Monoclinic OsTlOCl4 from first principles

The starting structure is a guess, made by putting other elements into another crystal's structure, and relaxing or resizing it with learned potentials.

Method
Our DFT code relaxed the cell in r2SCAN+rVV10, with our DFT code's soft PAW datasets, plane waves to 500 eV, Gaussian smearing of 0.1 eV. That geometry also served for the hybrid HSE06 (our DFT code). A copy was also relaxed with rVV10 (our DFT code).

Computing times, on virtual CPUs of a shared AMD EPYC server
Method | k-points | One run
r2SCAN+rVV10 (our DFT code) | 11×11×6 | 2.6 min on 1 CPU
r2SCAN+rVV10 (VASP) | 11×11×6 | not given
rVV10 (our DFT code) | 11×11×6 | 84 s on 1 CPU
r2SCAN (our DFT code) | 11×11×6 | 75 s on 1 CPU
mBEEF (VASP) | 11×11×6 | not given
HSE06 (our DFT code) | 10×10×6 | 86 s on 8 CPUs
One run is the wall time to compute the 7-atom cell from scratch, at fixed geometry with those k-points, plus any analysis of its bands, orbitals and charges, which differs between methods.

HSE06 tends to make a metal's bands too wide and its moments too large, so a GGA is often nearer to measurement. The density of states is a broadened average over interpolated bands, and can be 20% or more from the value at the Fermi level itself.

Structure
The crystal is monoclinic (C2/m). Its primitive cell in fractional coordinates:
a, b, c = 6.203, 6.203, 7.299 Å; α, β, γ = 108.04°, 108.04°, 34.53°
O 0 0 0.5
Cl 0.3514 0.3514 0.1935
Cl 0.6486 0.6486 0.8065
Cl 0.3589 0.3589 0.6617
Cl 0.6411 0.6411 0.3383
Os 0.5 0.5 0.5
Tl 0 0 0

Properties
Property | Method and value
Formation energy (eV/atom) | r2SCAN+rVV10 gives −0.982, rVV10 gives −0.977
Volume per atom (Å³) | r2SCAN+rVV10 gives 21.51, rVV10 gives 22.25
Bulk modulus (GPa) | rVV10 gives 38
Density of states at E_F (states/eV per atom) | r2SCAN+rVV10 gives 0.41, HSE06 gives 0.30, rVV10 gives 0.54
Shear modulus (GPa) | rVV10 gives 23
Highest phonon at Γ (cm⁻¹) | rVV10 gives 734

It has no band gap in r2SCAN+rVV10, and the states at the Fermi level are mainly Os d and Cl p. It has none in HSE06 either.

Stability
At 0 K, rVV10 finds no imaginary vibration at the zone centre.